Relaxed structures from a DFT study of an ordered monolayer of the aminosilane C15H35NSi (O-H* + R-SiMe2(NMe2) → O-SiMe2R* + HNMe2, R = undecyl) on α-quartz SiO2(0001) with 9.7 geminal silanols per nm²

They can include metastable forms, forms that only their symmetry keeps from distorting, and reference structures, such as a clean host or a free molecule. Many lattices were held, and may come from another functional. Learned potentials proposed many of the starting structures, and made any amorphous part.

A slab (26 C, 72 H, 48 O and 22 Si atoms), relaxed in rev-vdW-DF2 with the first 32 atoms held:
168
Lattice="1.8398 -9.5597 0 8.2789 1.5933 0 0 0 48" pbc="T T F"
H 1.844 -8.857 1.009
O 2.138 -7.931 1
H 5.523 -5.67 1.009
O 5.818 -4.745 1
H 0.924 -4.077 1.009
O 1.219 -3.152 1
H 4.603 -0.89 1.009
O 4.898 0.035 1
H 3.874 -7.961 1.192
H 7.554 -4.774 1.192
H 2.955 -3.181 1.192
H 6.634 0.006 1.192
O 4.781 -7.693 1.441
O 8.461 -4.506 1.441
O 3.861 -2.913 1.441
O 7.541 0.274 1.441
Si 5.946 -8.591 2.098
Si 1.347 -6.998 2.098
Si 5.026 -3.811 2.098
Si 0.427 -2.218 2.098
O 6.917 -7.453 2.697
O 2.318 -5.86 2.697
O 5.997 -2.673 2.697
O 1.398 -1.08 2.697
O 9.25 -6.429 3.291
O 4.65 -4.835 3.291
O 8.33 -1.649 3.291
O 3.73 -0.056 3.291
Si 7.984 -7.227 3.89
Si 3.385 -5.634 3.89
Si 7.064 -2.447 3.89
Si 2.465 -0.854 3.89
O 3.88 -7.055 4.499
O 7.565 -3.873 4.496
O 2.923 -2.29 4.484
O 6.613 0.892 4.478
O 7.33 -6.41 5.133
O 2.687 -4.819 5.118
O 6.361 -1.635 5.104
O 1.783 -0.007 5.121
Si 7.273 -4.9 5.727
Si 2.633 -3.311 5.718
Si 6.317 -0.133 5.709
Si 3.611 -8.062 5.752
O 5.773 -4.724 6.339
O 1.169 -3.11 6.397
O 4.848 0.05 6.378
O 2.192 -7.764 6.492
O 3.775 -3.056 6.848
O 4.768 -7.83 6.88
O 8.378 -4.652 6.902
O 7.442 0.121 6.855
Si 5.106 -3.749 7.462
Si 0.453 -2.181 7.53
Si 6.038 -8.585 7.551
Si 1.414 -6.873 7.622
O 6.22 -2.654 7.892
O 1.505 -1.043 8.024
O 7.172 -7.563 8.095
O 2.375 -5.713 8.259
O 4.688 -4.559 8.812
O 3.722 0.11 8.849
O 9.262 -6.214 8.89
O 8.31 -1.403 8.872
Si 7.051 -2.37 9.285
Si 2.42 -0.732 9.331
Si 7.988 -7.079 9.421
Si 3.498 -5.49 9.426
O 4.309 -6.847 9.858
O 7.771 -3.649 9.973
H 3.875 -7.706 10.121
O 3.086 -2.016 10.085
H 5.056 -1.749 10.122
H 5.983 -6.412 10.188
H 7.306 -4.502 10.167
H 2.393 -9.433 10.287
O 6.942 -6.17 10.322
H 2.669 -2.887 10.276
O 6.014 -1.599 10.281
O 1.534 0.233 10.348
O 8.652 -8.232 10.363
O 2.884 -4.745 10.755
H 4.525 -0.438 11.764
H 7.722 -1.306 11.909
H 5.977 -8.304 12.041
H 5.691 -3.818 11.957
Si 6.574 0.929 12.002
H 0.576 -1.55 12.272
H 3.353 -7.258 12.433
Si 3.396 -4.74 12.388
H 4.546 -2.517 12.357
C 7.842 -0.358 12.448
C 4.803 0.437 12.369
H 5.007 -6.623 12.614
C 4.825 -3.555 12.586
H 8.174 -6.25 12.703
H 9.872 -6.789 12.818
H 8.667 -3.906 12.826
C 3.954 -6.456 12.886
C 8.824 -7.092 12.982
H 1.539 -3.279 13.151
H 2.849 -1.143 13.43
C 1.994 -4.213 13.513
H 7.758 -0.564 13.526
H 5.154 -3.589 13.639
H 4.262 -9.031 13.788
C 9.206 -3.691 13.768
C 4.539 0.129 13.856
H 3.87 -6.556 13.981
H 8.705 -7.272 14.064
H 1.424 -6.23 14.054
C 3.09 -0.295 14.1
H 5.219 -0.675 14.204
H 6.916 -5.006 14.322
H 6.609 -8.546 14.481
H 2.494 -3.952 14.471
H 7.532 -2.527 14.524
C 8.189 -3.35 14.864
H 0.908 -1.573 14.898
C 7.337 -4.561 15.245
C 2.758 -0.69 15.54
H 5.134 -6.034 15.556
H 0.728 0.047 15.572
H 7.991 -5.343 15.677
C 1.256 -0.917 15.715
H 5.522 -3.502 15.775
H 8.722 -2.971 15.759
H 3.31 -1.613 15.808
C 6.188 -4.274 16.211
H 7.258 -0.724 16.234
H 3.109 0.092 16.242
H 2.951 -6.927 16.428
C 5.372 -5.533 16.514
H 3.48 -4.509 16.758
C 0.827 -1.539 17.04
H 5.999 -6.252 17.076
H 6.578 -3.836 17.149
C 7.593 -0.152 17.121
H 7.085 0.83 17.056
H 1.335 -2.516 17.164
C 4.073 -5.286 17.281
C 3.225 -6.55 17.435
H 9.113 -6.387 17.393
H 5.258 -1.534 17.524
H 1.332 -5.559 17.8
H 3.84 -7.347 17.898
H 1.165 -0.91 17.886
C 1.954 -6.351 18.261
H 4.304 -4.87 18.281
C 9.404 -6.036 18.401
H 7.62 -1.874 18.425
C 7.133 -0.879 18.383
C 5.616 -1.055 18.456
H 5.133 -0.058 18.488
H 1.761 -8.428 18.828
H 3.233 -2.5 18.821
H 7.5 -5.071 18.862
H 7.566 -6.789 19.322
H 2.226 -5.977 19.267
C 8.156 -5.86 19.266
H 7.485 -0.331 19.278
H 5.612 -2.886 19.6
C 3.631 -2.017 19.728
C 5.151 -1.881 19.655
H 3.15 -1.028 19.811
H 8.424 -5.57 20.295
H 3.314 -2.617 20.595
H 5.532 -1.423 20.586

A slab (16 H, 48 O and 20 Si atoms), relaxed in rev-vdW-DF2 with the first 32 atoms held:
84
Lattice="1.8398 -9.5597 0 8.2789 1.5933 0 0 0 48" pbc="T T F"
H 1.844 -8.857 1.009
O 2.138 -7.931 1
H 5.523 -5.67 1.009
O 5.818 -4.745 1
H 0.924 -4.077 1.009
O 1.219 -3.152 1
H 4.603 -0.89 1.009
O 4.898 0.035 1
H 3.874 -7.961 1.192
H 7.554 -4.774 1.192
H 2.955 -3.181 1.192
H 6.634 0.006 1.192
O 4.781 -7.693 1.441
O 8.461 -4.506 1.441
O 3.861 -2.913 1.441
O 7.541 0.274 1.441
Si 5.946 -8.591 2.098
Si 1.347 -6.998 2.098
Si 5.026 -3.811 2.098
Si 0.427 -2.218 2.098
O 6.917 -7.453 2.697
O 2.318 -5.86 2.697
O 5.997 -2.673 2.697
O 1.398 -1.08 2.697
O 9.25 -6.429 3.291
O 4.65 -4.835 3.291
O 8.33 -1.649 3.291
O 3.73 -0.056 3.291
Si 7.984 -7.227 3.89
Si 3.385 -5.634 3.89
Si 7.064 -2.447 3.89
Si 2.465 -0.854 3.89
O 3.863 -7.066 4.488
O 7.542 -3.88 4.488
O 2.943 -2.286 4.488
O 6.624 0.9 4.487
O 7.304 -6.405 5.122
O 2.705 -4.812 5.122
O 6.384 -1.625 5.122
O 1.785 -0.032 5.122
Si 3.587 -8.085 5.728
Si 7.267 -4.898 5.728
Si 2.667 -3.305 5.728
Si 6.347 -0.118 5.727
O 2.125 -7.881 6.415
O 5.806 -4.691 6.417
O 1.206 -3.1 6.416
O 4.886 0.09 6.414
O 4.728 -7.827 6.862
O 8.41 -4.639 6.861
O 3.809 -3.045 6.861
O 7.489 0.141 6.861
Si 6.032 -8.514 7.539
Si 1.433 -6.922 7.538
Si 5.112 -3.733 7.54
Si 0.513 -2.141 7.539
O 7.115 -7.415 8.045
O 2.52 -5.825 8.041
O 6.195 -2.634 8.045
O 1.597 -1.042 8.042
O 9.264 -6.138 8.88
O 4.663 -4.545 8.88
O 8.344 -1.358 8.88
O 3.747 0.231 8.878
Si 8.004 -7.051 9.37
Si 3.406 -5.462 9.368
Si 7.085 -2.272 9.37
Si 2.486 -0.681 9.367
O 4.153 -6.707 10.111
O 7.831 -3.518 10.113
O 3.228 -1.929 10.11
O 6.91 1.263 10.115
H 3.749 -7.599 10.288
H 7.425 -4.408 10.292
H 2.822 -2.819 10.288
H 6.504 0.373 10.294
H 6.092 -6.341 10.375
O 7.06 -6.135 10.367
H 1.492 -4.755 10.371
O 2.459 -4.548 10.365
H 5.175 -1.564 10.379
O 6.141 -1.357 10.37
H 0.578 0.032 10.376
O 1.545 0.238 10.365

A slab (26 C, 76 H, 60 O and 27 Si atoms), relaxed in rev-vdW-DF2 with the first 40 atoms held:
189
Lattice="6.4392 -11.153 0 8.2789 1.5933 0 0 0 48" pbc="T T F"
H 6.443 -10.45 1.009
O 6.738 -9.525 1
H 10.122 -7.263 1.009
O 10.417 -6.338 1
H 5.523 -5.67 1.009
O 5.818 -4.745 1
H 9.203 -2.483 1.009
O 9.497 -1.558 1
H 4.603 -0.89 1.009
O 4.898 0.035 1
H 8.474 -9.554 1.192
H 12.153 -6.367 1.192
H 7.554 -4.774 1.192
H 2.955 -3.181 1.192
H 6.634 0.006 1.192
O 9.381 -9.286 1.441
O 4.781 -7.693 1.441
O 8.461 -4.506 1.441
O 3.861 -2.913 1.441
O 7.541 0.274 1.441
Si 10.546 -10.185 2.098
Si 5.946 -8.591 2.098
Si 9.626 -5.405 2.098
Si 5.026 -3.812 2.098
Si 8.706 -0.625 2.098
O 11.517 -9.046 2.697
O 6.917 -7.453 2.697
O 10.597 -4.266 2.697
O 5.997 -2.673 2.697
O 1.398 -1.08 2.697
O 5.57 -9.615 3.291
O 9.25 -6.429 3.291
O 4.65 -4.835 3.291
O 8.33 -1.649 3.291
O 3.73 -0.056 3.291
Si 12.584 -8.82 3.89
Si 7.984 -7.227 3.89
Si 3.385 -5.634 3.89
Si 7.064 -2.447 3.89
Si 2.465 -0.854 3.89
O 8.473 -8.644 4.512
O 12.172 -5.467 4.477
O 7.53 -3.884 4.485
O 2.972 -2.27 4.505
O 6.618 0.897 4.489
O 11.92 -7.995 5.126
O 7.269 -6.404 5.109
O 10.986 -3.216 5.115
O 6.371 -1.64 5.117
O 1.758 -0.016 5.106
Si 8.177 -9.671 5.745
Si 11.874 -6.482 5.715
Si 7.217 -4.898 5.721
Si 2.66 -3.305 5.726
Si 6.307 -0.133 5.712
O 10.385 -6.261 6.332
O 9.44 -1.495 6.321
O 5.768 -4.654 6.42
O 4.826 0.049 6.353
O 6.735 -9.402 6.453
O 9.316 -9.456 6.891
O 4.702 -7.812 6.884
O 8.348 -4.662 6.866
O 3.748 -3.072 6.921
O 7.412 0.095 6.886
Si 10.605 -10.2 7.538
Si 9.688 -5.333 7.474
Si 8.748 -0.597 7.488
Si 6.006 -8.478 7.59
Si 5.054 -3.771 7.597
O 11.725 -9.139 8.048
O 10.721 -4.184 7.964
O 1.515 -1.06 7.995
O 7.034 -7.356 8.176
O 6.098 -2.663 8.177
O 9.319 -6.205 8.798
O 8.378 -1.505 8.787
O 3.745 0.058 8.834
O 5.55 -9.36 8.88
O 4.626 -4.666 8.891
Si 3.339 -5.575 9.323
Si 2.441 -0.798 9.319
Si 12.626 -8.753 9.353
Si 8.135 -7.165 9.373
Si 7.133 -2.358 9.398
O 8.93 -8.518 9.823
O 12.25 -5.321 9.958
O 7.034 1.181 10.045
H 8.48 -9.378 10.07
O 7.868 -3.658 10.081
O 3.01 -2.095 10.085
H 11.803 -6.173 10.176
H 7.491 -4.555 10.247
H 2.612 -3 10.174
H 6.673 0.273 10.224
H 10.664 -8.202 10.29
H 0.578 0.021 10.3
O 1.556 0.193 10.32
O 11.626 -7.977 10.413
H 9.715 -3.341 10.35
O 10.679 -3.113 10.382
O 6.409 -1.428 10.534
O 7.464 -6.413 10.666
H 5.385 -3.999 11.588
H 3.769 -0.276 11.922
Si 5.872 -1.605 12.14
H 5.195 -8.053 12.152
H 3.951 -3.195 12.243
H 5.182 0.795 12.186
H 7.979 -9.184 12.339
Si 7.313 -6.768 12.327
C 5.043 -3.277 12.348
H 4.841 -6.341 12.466
C 4.725 -0.172 12.456
H 8.277 0.362 12.524
H 9.412 -8.147 12.587
H 7.85 -4.37 12.597
C 5.53 -7.162 12.708
C 8.338 -8.254 12.806
H 8.158 -2.153 12.882
H 10.076 -5.635 12.98
C 7.938 -5.252 13.256
H 5.272 -3.704 13.337
C 7.372 -1.477 13.268
H 4.503 -0.135 13.534
C 7.966 -0.078 13.491
H 9.998 -3.293 13.636
H 1.814 0.093 13.662
H 5.447 -7.387 13.786
C 9.376 -5.354 13.792
H 8.233 -8.377 13.898
H 7.193 0.602 13.898
H 1.661 -2.37 14.028
H 7.253 -5.055 14.103
H 7.077 -1.908 14.247
C 9.862 -4.051 14.432
C 9.17 -0.093 14.438
H 9.437 -6.171 14.536
H 10.038 -9.731 14.616
H 3.644 -6.268 14.564
C 1.512 -0.307 14.647
H 3.522 -3.761 14.856
H 7.184 -10.762 15.037
H 9.074 -3.653 15.101
H 12.151 -8.542 15.228
C 11.167 -4.197 15.212
H 3.452 -1.066 15.219
H 8.867 -0.528 15.411
C 9.861 -10.096 15.644
C 2.73 -0.305 15.575
H 5.509 -5.052 15.73
C 3.431 -4.454 15.714
H 5.97 -8.801 15.924
H 5.41 -2.543 15.948
H 5.411 0.267 15.987
H 9.179 -9.357 16.107
H 11.014 -4.886 16.067
C 11.91 -8.744 16.292
C 11.193 -10.091 16.394
C 4.786 -4.559 16.411
H 2.699 -3.984 16.399
H 11.217 -7.937 16.602
H 2.437 -0.632 16.591
H 7.427 -3.768 16.837
C 5.34 -3.201 16.838
H 13.868 -9.483 16.855
C 5.643 -8.915 16.976
H 7.298 -1.251 17.017
C 13.186 -8.654 17.128
H 4.936 -8.085 17.164
H 4.704 -5.223 17.294
C 6.707 -3.271 17.516
H 4.617 -2.707 17.516
H 4.591 0.803 17.458
H 7.56 -9.612 17.752
H 7.383 -7.839 17.759
C 6.845 -8.789 17.911
H 9.34 -2.426 17.877
C 7.248 -1.899 17.914
H 0.93 -1.495 18.102
H 12.934 -8.811 18.195
H 6.64 -3.916 18.414
C 8.626 -1.95 18.574
H 6.531 -1.407 18.6
H 6.527 -8.829 18.966
C 9.142 -0.569 18.977
H 1.863 -2.219 19.435
H 8.583 -2.607 19.461
H 8.466 -0.091 19.705

A slab (26 C, 76 H, 60 O and 27 Si atoms), relaxed in rev-vdW-DF2 with the first 40 atoms held:
189
Lattice="6.4392 -11.153 0 8.2789 1.5933 0 0 0 48" pbc="T T F"
H 6.443 -10.45 1.009
O 6.738 -9.525 1
H 10.122 -7.263 1.009
O 10.417 -6.338 1
H 5.523 -5.67 1.009
O 5.818 -4.745 1
H 9.203 -2.483 1.009
O 9.497 -1.558 1
H 4.603 -0.89 1.009
O 4.898 0.035 1
H 8.474 -9.554 1.192
H 12.153 -6.367 1.192
H 7.554 -4.774 1.192
H 2.955 -3.181 1.192
H 6.634 0.006 1.192
O 9.381 -9.286 1.441
O 4.781 -7.693 1.441
O 8.461 -4.506 1.441
O 3.861 -2.913 1.441
O 7.541 0.274 1.441
Si 10.546 -10.185 2.098
Si 5.946 -8.591 2.098
Si 9.626 -5.405 2.098
Si 5.026 -3.812 2.098
Si 8.706 -0.625 2.098
O 11.517 -9.046 2.697
O 6.917 -7.453 2.697
O 10.597 -4.266 2.697
O 5.997 -2.673 2.697
O 1.398 -1.08 2.697
O 5.57 -9.615 3.291
O 9.25 -6.429 3.291
O 4.65 -4.835 3.291
O 8.33 -1.649 3.291
O 3.73 -0.056 3.291
Si 12.584 -8.82 3.89
Si 7.984 -7.227 3.89
Si 3.385 -5.634 3.89
Si 7.064 -2.447 3.89
Si 2.465 -0.854 3.89
O 8.486 -8.66 4.463
O 12.135 -5.473 4.495
O 7.573 -3.858 4.522
O 2.941 -2.291 4.484
O 6.632 0.915 4.509
O 11.868 -7.99 5.109
O 7.322 -6.401 5.124
O 10.961 -3.235 5.112
O 6.346 -1.611 5.096
O 1.803 -0.03 5.126
Si 8.195 -9.668 5.706
Si 11.827 -6.486 5.733
Si 7.275 -4.898 5.745
Si 2.621 -3.321 5.703
Si 6.315 -0.117 5.731
O 6.707 -9.457 6.328
O 5.775 -4.689 6.343
O 9.411 -1.537 6.329
O 4.861 0.145 6.413
O 10.398 -6.216 6.461
O 9.304 -9.382 6.867
O 4.683 -7.86 6.879
O 8.366 -4.668 6.94
O 3.724 -3.105 6.879
O 7.436 0.098 6.895
Si 6.018 -8.542 7.483
Si 5.064 -3.781 7.494
Si 8.747 -0.632 7.51
Si 10.599 -10.077 7.559
Si 9.665 -5.356 7.647
O 7.049 -7.399 7.984
O 6.101 -2.628 7.977
O 1.568 -1.131 7.991
O 11.664 -8.992 8.142
O 10.674 -4.246 8.29
O 5.658 -9.439 8.797
O 4.696 -4.68 8.801
O 8.35 -1.516 8.822
O 3.688 0.204 8.848
O 9.237 -6.301 8.905
Si 7.949 -7.199 9.34
Si 7.056 -2.402 9.288
Si 2.498 -0.809 9.289
Si 12.711 -8.75 9.374
Si 3.482 -5.538 9.472
O 3.377 -2.055 9.875
O 8.569 -8.555 9.972
O 7.663 -3.735 9.952
O 7.018 1.079 9.977
O 4.236 -6.841 10.118
H 7.227 -4.603 10.147
H 6.593 0.187 10.139
H 8.102 -9.403 10.158
H 12.145 -6.161 10.245
H 3.007 -2.929 10.158
H 5.199 -1.609 10.279
O 6.176 -1.448 10.331
H 0.549 -0.294 10.305
H 6.053 -6.556 10.378
O 7.021 -6.337 10.409
O 1.518 -0.09 10.408
O 11.978 -7.889 10.563
O 2.832 -4.613 10.659
H 10.293 -10.298 11.417
H 10.059 -6.174 12.001
Si 11.46 -8.246 12.146
C 10.984 -10.047 12.236
H 9.054 -7.625 12.193
H 8.413 -2.463 12.237
H 5.406 0.422 12.204
Si 10.857 -2.882 12.337
H 8.721 -4.203 12.355
H 2.239 -1.994 12.373
H 6.183 -10.651 12.468
C 9.991 -7.147 12.514
H 5.738 -5.281 12.62
H 3.966 -2.385 12.573
C 9.062 -3.219 12.706
C 2.944 -2.71 12.822
H 5.019 -8.451 12.995
H 11.958 -5.039 12.951
H 10.447 -10.222 13.18
C 12.874 -7.83 13.317
C 3.701 -5.6 13.341
C 14.008 -8.855 13.456
C 5.155 -5.139 13.55
H 1.933 -0.048 13.544
H 9.928 -6.951 13.597
H 5.187 -4.055 13.766
H 8.908 -3.169 13.798
H 7.162 1.329 13.807
H 2.83 -2.643 13.917
H 7.844 -5.517 13.98
H 7.236 -9.021 14.06
H 12.429 -7.637 14.315
H 11.479 -4.059 14.331
C 6.828 -9.988 14.418
H 5.828 -6.967 14.501
H 4.1 -0.682 14.492
C 1.529 0.158 14.552
C 5.847 -5.88 14.7
C 7.289 -5.434 14.932
H 1.129 -0.807 14.92
H 9.495 -9.563 15.091
H 6.497 -1.052 15.087
H 7.302 -4.36 15.202
H 9.961 -5.63 15.263
H 6.382 -9.784 15.412
C 9.111 -10.535 15.461
C 3.821 -0.392 15.52
H 5.258 -5.731 15.627
H 8.033 -7.31 15.69
H 11.841 -10.091 15.795
H 8.951 -1.527 15.754
C 8.022 -6.246 15.999
H 3.467 -1.322 16.004
H 12.184 -6.142 16.247
C 9.461 -5.785 16.238
C 6.221 -0.91 16.152
C 5.075 0.1 16.24
H 8.729 -10.335 16.481
H 5.863 -1.898 16.505
H 10.264 -7.763 16.561
H 7.803 0.488 16.635
H 9.46 -4.794 16.733
C 8.616 -1.511 16.809
H 7.461 -6.214 16.952
H 8.243 -2.53 17.023
C 7.462 -0.517 16.952
H 6.194 -8.277 17.136
C 10.288 -6.774 17.061
C 11.742 -6.341 17.243
H 4.845 0.316 17.301
H 12.582 -8.327 17.413
H 2.356 -3.485 17.569
H 1.891 -1.765 17.555
C 9.795 -1.195 17.727
H 11.776 -5.377 17.787
C 12.608 -7.37 17.971
H 7.191 -0.422 18.021
C 5.782 -8.515 18.132
H 9.815 -6.925 18.051
H 6.677 -10.501 18.245
H 5.809 -7.569 18.705
C 6.666 -9.557 18.814
H 9.499 -1.262 18.786
H 7.708 -9.208 18.904
H 12.173 -7.587 18.966
H 6.301 -9.787 19.829

A slab (26 C, 76 H, 60 O and 27 Si atoms), relaxed in rev-vdW-DF2 with the first 40 atoms held:
189
Lattice="6.4392 -11.153 0 8.2789 1.5933 0 0 0 48" pbc="T T F"
H 6.443 -10.45 1.009
O 6.738 -9.525 1
H 10.122 -7.263 1.009
O 10.417 -6.338 1
H 5.523 -5.67 1.009
O 5.818 -4.745 1
H 9.203 -2.483 1.009
O 9.497 -1.558 1
H 4.603 -0.89 1.009
O 4.898 0.035 1
H 8.474 -9.554 1.192
H 12.153 -6.367 1.192
H 7.554 -4.774 1.192
H 2.955 -3.181 1.192
H 6.634 0.006 1.192
O 9.381 -9.286 1.441
O 4.781 -7.693 1.441
O 8.461 -4.506 1.441
O 3.861 -2.913 1.441
O 7.541 0.274 1.441
Si 10.546 -10.185 2.098
Si 5.946 -8.591 2.098
Si 9.626 -5.405 2.098
Si 5.026 -3.812 2.098
Si 8.706 -0.625 2.098
O 11.517 -9.046 2.697
O 6.917 -7.453 2.697
O 10.597 -4.266 2.697
O 5.997 -2.673 2.697
O 1.398 -1.08 2.697
O 5.57 -9.615 3.291
O 9.25 -6.429 3.291
O 4.65 -4.835 3.291
O 8.33 -1.649 3.291
O 3.73 -0.056 3.291
Si 12.584 -8.82 3.89
Si 7.984 -7.227 3.89
Si 3.385 -5.634 3.89
Si 7.064 -2.447 3.89
Si 2.465 -0.854 3.89
O 8.494 -8.655 4.471
O 12.128 -5.476 4.493
O 7.56 -3.863 4.518
O 2.937 -2.29 4.488
O 6.639 0.912 4.496
O 11.879 -7.998 5.116
O 7.304 -6.406 5.117
O 10.965 -3.235 5.113
O 6.353 -1.604 5.101
O 1.806 -0.028 5.127
Si 8.195 -9.666 5.71
Si 11.826 -6.492 5.732
Si 7.254 -4.905 5.736
Si 2.621 -3.323 5.707
Si 6.339 -0.105 5.734
O 6.704 -9.451 6.322
O 5.757 -4.7 6.34
O 9.415 -1.55 6.34
O 10.376 -6.26 6.434
O 4.902 0.191 6.441
O 9.295 -9.39 6.883
O 4.683 -7.847 6.875
O 8.347 -4.685 6.928
O 3.725 -3.099 6.882
O 7.478 0.116 6.877
Si 6.019 -8.535 7.48
Si 5.057 -3.79 7.495
Si 8.763 -0.634 7.521
Si 10.608 -10.047 7.58
Si 9.652 -5.38 7.61
O 7.074 -7.417 7.993
O 6.101 -2.65 7.982
O 1.616 -1.172 8.014
O 11.609 -8.914 8.192
O 10.695 -4.268 8.181
O 5.648 -9.421 8.792
O 4.675 -4.682 8.805
O 8.332 -1.516 8.822
O 9.231 -6.272 8.909
O 3.718 0.209 8.861
Si 7.035 -2.385 9.299
Si 2.515 -0.781 9.316
Si 12.725 -8.755 9.381
Si 7.942 -7.168 9.363
Si 3.424 -5.532 9.416
O 7.046 1.023 9.823
O 7.621 -3.685 10.04
O 3.36 -2.001 10.007
O 8.55 -8.471 10.099
O 4.156 -6.812 10.139
H 6.591 0.159 10.055
H 8.145 -9.367 10.195
H 7.217 -4.588 10.152
H 2.99 -2.908 10.18
H 12.066 -6.117 10.316
H 5.164 -1.588 10.278
O 6.142 -1.413 10.313
H 0.552 -0.234 10.26
H 6.027 -6.493 10.362
O 6.988 -6.256 10.367
O 1.511 0.005 10.362
O 2.667 -4.581 10.511
O 12.109 -7.996 10.702
H 9.731 -5.457 11.822
H 8.393 -1.586 11.819
H 4.702 0.397 12.008
Si 10.392 -3.048 12.119
H 1.584 -2.186 12.079
H 9.909 -9.479 12.231
H 8.343 -4.435 12.238
H 6.419 -10.126 12.265
Si 12.186 -8.503 12.335
C 9.409 -4.606 12.444
H 4.56 -2.753 12.397
C 9.347 -1.523 12.365
H 7.604 0.97 12.389
C 10.896 -9.838 12.569
C 13.906 -9.146 12.726
H 11.894 -6.081 12.828
H 4.394 -5.259 12.819
C 3.639 -4.553 13.218
C 11.788 -7.01 13.416
C 4.27 -3.161 13.383
H 9.108 -1.445 13.437
H 9.516 -4.904 13.498
H 10.818 -10.116 13.635
H 6.246 -8.214 13.636
H 6.395 -1.351 13.561
H 10.715 -7.079 13.672
H 14.072 -9.125 13.815
H 3.521 -2.455 13.793
H 6.265 -3.842 13.863
H 5.439 -6.72 14.108
H 3.361 -4.949 14.216
C 5.495 -3.174 14.299
C 5.68 -7.741 14.46
C 6.106 -1.793 14.535
H 8.293 -6.896 14.604
H 8.184 -0.034 14.626
C 12.64 -6.887 14.699
H 8.056 -2.559 15.045
H 5.339 -1.117 14.961
H 12.837 -7.882 15.144
H 7.256 -5.634 15.273
H 5.213 -3.623 15.271
H 2.024 -0.483 15.363
C 7.705 -6.62 15.502
H 12.073 -6.333 15.468
C 7.327 -1.832 15.456
H 10.149 -5.396 15.586
C 8.012 -0.476 15.624
C 6.575 -7.633 15.696
H 6.994 -8.627 15.948
H 1.712 -2.904 15.878
H 7.334 0.224 16.147
H 4.172 0.733 16.186
H 7.036 -2.232 16.447
C 1.814 -0.81 16.402
C 9.347 -0.551 16.365
H 3.889 -5.809 16.488
H 9.039 -4.358 16.486
H 5.963 -7.327 16.567
C 9.616 -5.301 16.551
C 8.645 -6.475 16.7
H 9.218 -7.413 16.836
H 3.775 -1.653 16.77
H 1.157 -0.033 16.84
C 3.121 -0.865 17.194
C 3.88 0.462 17.219
H 6.022 -4.693 17.345
H 2.847 -4.691 17.376
H 9.18 -0.913 17.398
C 3.38 -5.658 17.461
H 9.638 -9.89 17.561
H 8.05 -6.342 17.624
C 10.646 -5.191 17.676
H 11.188 -6.153 17.768
H 5.796 -0.393 17.821
H 12.122 -9.786 18.07
C 5.116 0.424 18.116
H 5.026 -3.491 18.199
H 2.902 -1.18 18.233
C 5.489 -4.489 18.289
C 4.435 -5.562 18.564
H 10.125 -5.042 18.641
H 4.93 -6.546 18.677
H 6.24 -4.439 19.093
H 4.834 0.253 19.168
H 3.937 -5.36 19.529

A slab (20 H, 60 O and 25 Si atoms), relaxed in rev-vdW-DF2 with the first 40 atoms held:
105
Lattice="6.4392 -11.153 0 8.2789 1.5933 0 0 0 48" pbc="T T F"
H 6.443 -10.45 1.009
O 6.738 -9.525 1
H 10.122 -7.263 1.009
O 10.417 -6.338 1
H 5.523 -5.67 1.009
O 5.818 -4.745 1
H 9.203 -2.483 1.009
O 9.497 -1.558 1
H 4.603 -0.89 1.009
O 4.898 0.035 1
H 8.474 -9.554 1.192
H 12.153 -6.367 1.192
H 7.554 -4.774 1.192
H 2.955 -3.181 1.192
H 6.634 0.006 1.192
O 9.381 -9.286 1.441
O 4.781 -7.693 1.441
O 8.461 -4.506 1.441
O 3.861 -2.913 1.441
O 7.541 0.274 1.441
Si 10.546 -10.185 2.098
Si 5.946 -8.591 2.098
Si 9.626 -5.405 2.098
Si 5.026 -3.812 2.098
Si 8.706 -0.625 2.098
O 11.517 -9.046 2.697
O 6.917 -7.453 2.697
O 10.597 -4.266 2.697
O 5.997 -2.673 2.697
O 1.398 -1.08 2.697
O 5.57 -9.615 3.291
O 9.25 -6.429 3.291
O 4.65 -4.835 3.291
O 8.33 -1.649 3.291
O 3.73 -0.056 3.291
Si 12.584 -8.82 3.89
Si 7.984 -7.227 3.89
Si 3.385 -5.634 3.89
Si 7.064 -2.447 3.89
Si 2.465 -0.854 3.89
O 8.463 -8.658 4.491
O 12.141 -5.472 4.489
O 7.543 -3.879 4.489
O 2.943 -2.285 4.492
O 6.624 0.901 4.488
O 11.905 -7.998 5.122
O 7.302 -6.405 5.12
O 10.982 -3.218 5.121
O 6.383 -1.625 5.121
O 1.783 -0.031 5.12
Si 8.185 -9.679 5.729
Si 11.866 -6.492 5.729
Si 7.266 -4.899 5.728
Si 2.665 -3.306 5.73
Si 6.346 -0.119 5.728
O 6.723 -9.475 6.416
O 10.403 -6.289 6.414
O 5.804 -4.692 6.413
O 9.481 -1.51 6.415
O 4.884 0.086 6.412
O 9.326 -9.424 6.865
O 4.728 -7.827 6.864
O 8.406 -4.644 6.864
O 3.805 -3.051 6.867
O 7.486 0.137 6.864
Si 10.631 -10.113 7.539
Si 6.03 -8.518 7.54
Si 9.711 -5.333 7.539
Si 5.111 -3.739 7.54
Si 8.789 -0.553 7.54
O 11.715 -9.013 8.042
O 7.117 -7.421 8.045
O 10.797 -4.236 8.043
O 6.193 -2.639 8.046
O 1.597 -1.048 8.043
O 5.582 -9.329 8.881
O 9.266 -6.146 8.879
O 4.668 -4.557 8.879
O 8.343 -1.365 8.881
O 3.749 0.225 8.878
Si 12.603 -8.652 9.369
Si 8.007 -7.06 9.369
Si 3.407 -5.467 9.368
Si 7.085 -2.281 9.37
Si 2.488 -0.687 9.367
O 8.755 -8.307 10.111
O 4.149 -6.712 10.116
O 7.834 -3.528 10.108
O 3.23 -1.934 10.111
O 6.913 1.255 10.109
H 8.351 -9.198 10.288
H 12.021 -6.009 10.294
H 7.429 -4.419 10.289
H 2.825 -2.826 10.286
H 6.507 0.366 10.293
H 10.689 -7.946 10.373
O 11.657 -7.742 10.369
H 6.097 -6.351 10.378
O 7.064 -6.146 10.37
H 9.774 -3.161 10.371
O 10.742 -2.954 10.363
H 5.176 -1.574 10.38
O 6.143 -1.369 10.372
H 0.578 0.026 10.373
O 1.546 0.231 10.364
